Relaxed crystal structures

Dy2Ge2O7 (Fd-3m), relaxed in r2SCAN:
{"group": "Fd-3m", "origin": 2, "cell": {"a": 9.909}, "sites": [["Dy", "16c", 0, 0, 0], ["Ge", "16d", 0.5, 0.5, 0.5], ["O", "8a", 0.125, 0.125, 0.125], ["O", "48f", 0.4233, 0.125, 0.125]]}

Ac2Ge2O7 (Fd-3m), relaxed in r2SCAN:
{"group": "Fd-3m", "origin": 2, "cell": {"a": 10.51}, "sites": [["Ac", "16c", 0, 0, 0], ["Ge", "16d", 0.5, 0.5, 0.5], ["O", "8a", 0.125, 0.125, 0.125], ["O", "48f", 0.432, 0.125, 0.125]]}

Sm2Ge2O7 (Fd-3m), relaxed in r2SCAN:
{"group": "Fd-3m", "origin": 2, "cell": {"a": 10.065}, "sites": [["Sm", "16c", 0, 0, 0], ["Ge", "16d", 0.5, 0.5, 0.5], ["O", "8a", 0.125, 0.125, 0.125], ["O", "48f", 0.4259, 0.125, 0.125]]}

Pb2Dy2O7 (Fd-3m), relaxed in r2SCAN:
{"group": "Fd-3m", "origin": 2, "cell": {"a": 10.648}, "sites": [["Dy", "16c", 0, 0, 0], ["Pb", "16d", 0.5, 0.5, 0.5], ["O", "8a", 0.125, 0.125, 0.125], ["O", "48f", 0.4017, 0.125, 0.125]]}
